Relaxed point defects in SSeZn2 (I-42d)

Each is one defect in a periodic cell, named by the atoms that it adds and removes. Nearby atoms may have rearranged, and its site needn't be the most stable one. Unless it was free, the lattice is the bulk crystal's, which may come from another functional.

Zn in place of one Se atom (S12Se11Zn25, charge -4), relaxed in r2SCAN:
48
Lattice="2.7634 -8.2902 -5.5224 2.7634 8.2902 -5.5224 8.2902 -2.7634 5.5224" pbc="T T T"
S 5.538 -2.797 -8.326
Zn 4.124 -3.986 -6.945
Zn 7.037 -1.077 -6.427
Zn 4.711 1.792 -6.41
Zn 4.724 -0.578 -6.304
Se 10.968 -0.039 -5.553
Se 5.494 -5.506 -5.526
S 8.324 -2.876 -5.545
S 13.755 -2.795 -5.491
S 8.302 2.717 -5.521
Se 5.524 5.459 -5.524
Zn 6.304 0.707 -4.839
Zn 4.031 -6.918 -4.125
Zn 12.458 -4.186 -4.062
Zn 6.972 -4.122 -4.143
Zn 9.472 -1.434 -4.102
Zn 4.023 4.064 -4.057
Zn 4.506 -0.808 -3.959
S 2.785 -5.415 -2.887
Se 5.58 -8.3 -2.845
S 8.295 -5.54 -2.805
Se 11.039 -2.709 -2.775
S 8.258 0.012 -2.772
Se 5.57 2.662 -2.825
S 8.297 5.482 -2.792
Se 5.552 -2.775 -2.706
Se 11.028 2.728 -2.748
S 2.68 0.021 -2.595
Zn 6.843 4.144 -1.452
Zn 9.627 -9.781 -1.372
Zn 6.87 -6.783 -1.418
Zn 4.219 -4.294 -1.391
Zn 9.73 -4.235 -1.446
Zn 7.003 -1.309 -1.406
Zn 9.615 1.202 -1.393
Zn 4.169 1.358 -1.376
Zn 1.336 -1.348 -1.322
S 10.994 -5.556 -0.051
Se 8.345 -2.786 0.018
S 5.551 -0.034 -0.023
S 10.99 0.031 0.032
Se 8.285 2.751 -0.021
Zn 9.719 -6.898 1.264
Zn 6.823 -4.21 1.311
Zn 4.241 -1.414 1.33
Zn 9.817 -1.412 1.404
Zn 6.821 1.361 1.352
Se 8.259 -0.034 2.76

Zn in place of one Se atom (S12Se11Zn25, charge +3, atomic moments summing to 0.5 μB), relaxed in r2SCAN:
48
Lattice="2.7634 -8.2902 -5.5224 2.7634 8.2902 -5.5224 8.2902 -2.7634 5.5224" pbc="T T T"
S 5.5 -2.756 -8.25
Se 8.267 0.039 -8.244
Zn 7.174 -1.678 -7.065
Zn 3.943 1.756 -7.13
Zn 4.153 -4.233 -6.921
Zn 4.409 -1.158 -6.647
Se 5.536 -5.562 -5.499
S 8.309 -2.791 -5.458
S 2.766 2.76 -5.491
Zn 12.558 -4.164 -4.282
Zn 9.532 -1.253 -4.24
Zn 4.159 4.112 -4.232
Zn 4.034 -6.924 -4.147
Zn 6.968 -4.182 -4.131
Zn 3.845 -1.582 -3.879
Zn 7.304 1.699 -3.833
S 2.818 -5.487 -2.751
S 8.267 -5.545 -2.772
Se 11.084 -2.803 -2.755
Se 5.56 -2.736 -2.755
S 2.768 0.037 -2.755
S 8.283 5.512 -2.754
S 8.319 -0.004 -2.733
Se 5.497 2.77 -2.73
Zn 9.679 -9.792 -1.415
Zn 6.93 -6.816 -1.356
Zn 9.53 -4.242 -1.384
Zn 1.38 -1.272 -1.374
Zn 9.707 1.325 -1.362
Zn 6.938 4.238 -1.36
Zn 4.16 -4.175 -1.326
Zn 6.888 -1.243 -1.337
Zn 4.164 1.261 -1.332
S 11.085 -5.513 -0.069
Se 8.343 -8.281 -0.015
S 5.55 -5.506 -0.005
Se 2.779 -2.703 0.014
Se 8.286 -2.733 -0.011
S 0.012 0.016 -0.015
S 5.519 -0.002 0.038
Se 8.282 2.741 0.002
Zn 9.716 -6.927 1.44
Zn 6.843 -4.102 1.379
Zn 4.252 -1.362 1.431
Zn 9.741 -1.396 1.379
Zn 6.804 1.377 1.395
Se 8.267 -0.026 2.733
Se 8.299 -5.498 2.764

Zn in place of one Se atom (S12Se11Zn25, charge -1, atomic moments summing to 0.6 μB), relaxed in r2SCAN:
48
Lattice="2.7634 -8.2902 -5.5224 2.7634 8.2902 -5.5224 8.2902 -2.7634 5.5224" pbc="T T T"
S 5.601 -2.806 -8.307
S 5.514 2.68 -8.19
Zn 4.159 -4.019 -6.917
Zn 7.016 -1.508 -6.901
Zn 3.635 0.75 -6.13
Se 5.514 -5.512 -5.537
S 8.397 -2.82 -5.525
S 13.79 -2.745 -5.484
Se 11.033 0.006 -5.506
Zn 5.794 -0.13 -5.413
S 2.753 2.775 -5.439
Zn 3.743 -1.128 -4.427
Zn 7.141 1.422 -4.273
Zn 6.941 -4.056 -4.19
Zn 4.031 -6.862 -4.089
Zn 12.571 -4.172 -4.102
Zn 9.596 -1.391 -4.111
Zn 4.16 4.11 -4.141
Se 5.438 -2.535 -2.983
Se 5.576 -8.302 -2.813
S 8.209 -5.506 -2.827
Se 5.609 2.734 -2.766
Se 11.053 -2.812 -2.744
S 2.655 0.043 -2.687
S 8.369 0.036 -2.75
Zn 4.154 -4.164 -1.568
Zn 6.898 -1.257 -1.48
Zn 9.638 -9.765 -1.357
Zn 6.893 -6.816 -1.393
Zn 9.613 -4.296 -1.438
Zn 4.144 1.318 -1.406
Zn 9.742 1.278 -1.375
Zn 6.981 4.197 -1.392
Zn 1.346 -1.288 -1.311
S 5.597 -5.381 -0.098
Se 8.316 -2.704 -0.058
S 10.939 -5.623 -0.034
Se 2.813 -2.761 -0.034
S 5.551 0.018 -0.043
Se 8.356 2.747 0.008
Zn 6.891 -4.108 1.341
Zn 4.284 -1.375 1.338
Zn 6.795 1.429 1.35
Zn 9.806 -7.019 1.47
Zn 9.682 -1.306 1.457
S 5.563 -2.772 2.734
Se 8.315 -5.514 2.761
Se 8.206 0.055 2.798

Zn in place of one Se atom (S12Se11Zn25, charge -3, atomic moments summing to 0.5 μB), loosely relaxed in r2SCAN:
48
Lattice="2.7634 -8.2902 -5.5224 2.7634 8.2902 -5.5224 8.2902 -2.7634 5.5224" pbc="T T T"
S 5.561 -2.725 -8.184
Zn 4.128 -4.02 -6.919
Zn 7.132 -1.1 -6.412
Zn 4.661 1.963 -6.317
Zn 4.976 -0.307 -5.963
Se 5.506 -5.554 -5.549
S 8.363 -2.885 -5.503
S 13.753 -2.808 -5.479
Se 10.949 -0.09 -5.549
Se 5.508 5.455 -5.518
Zn 6.721 1.055 -4.999
Zn 6.961 -4.147 -4.164
Zn 3.945 -1.348 -4.225
Zn 4.03 -6.929 -4.126
Zn 12.48 -4.183 -4.011
Zn 9.56 -1.504 -4.023
Zn 3.993 4.13 -3.976
Se 5.591 -8.309 -2.851
S 2.787 -5.428 -2.865
Se 5.557 2.633 -2.857
S 8.316 -5.529 -2.817
Se 5.499 -2.737 -2.801
S 8.238 0.009 -2.843
Se 11.004 2.717 -2.757
S 8.285 5.479 -2.797
S 2.661 -0.058 -2.669
Se 11.154 -2.694 -2.639
Zn 6.935 -6.82 -1.461
Zn 6.952 -1.283 -1.464
Zn 6.84 4.122 -1.463
Zn 9.634 -9.802 -1.37
Zn 4.209 -4.232 -1.432
Zn 9.728 -4.214 -1.445
Zn 9.562 1.219 -1.418
Zn 4.15 1.285 -1.438
Zn 1.312 -1.356 -1.317
S 5.601 -5.521 -0.083
S 10.895 -5.653 -0.035
Se 8.309 -2.762 -0.028
S 5.547 -0.035 -0.044
Se 8.292 2.773 -0.001
S 10.95 0.111 0.077
Zn 9.646 -6.985 1.315
Zn 6.835 -4.172 1.334
Zn 4.249 -1.418 1.313
Zn 6.829 1.359 1.335
Zn 9.796 -1.416 1.385
Se 8.254 -0.039 2.764
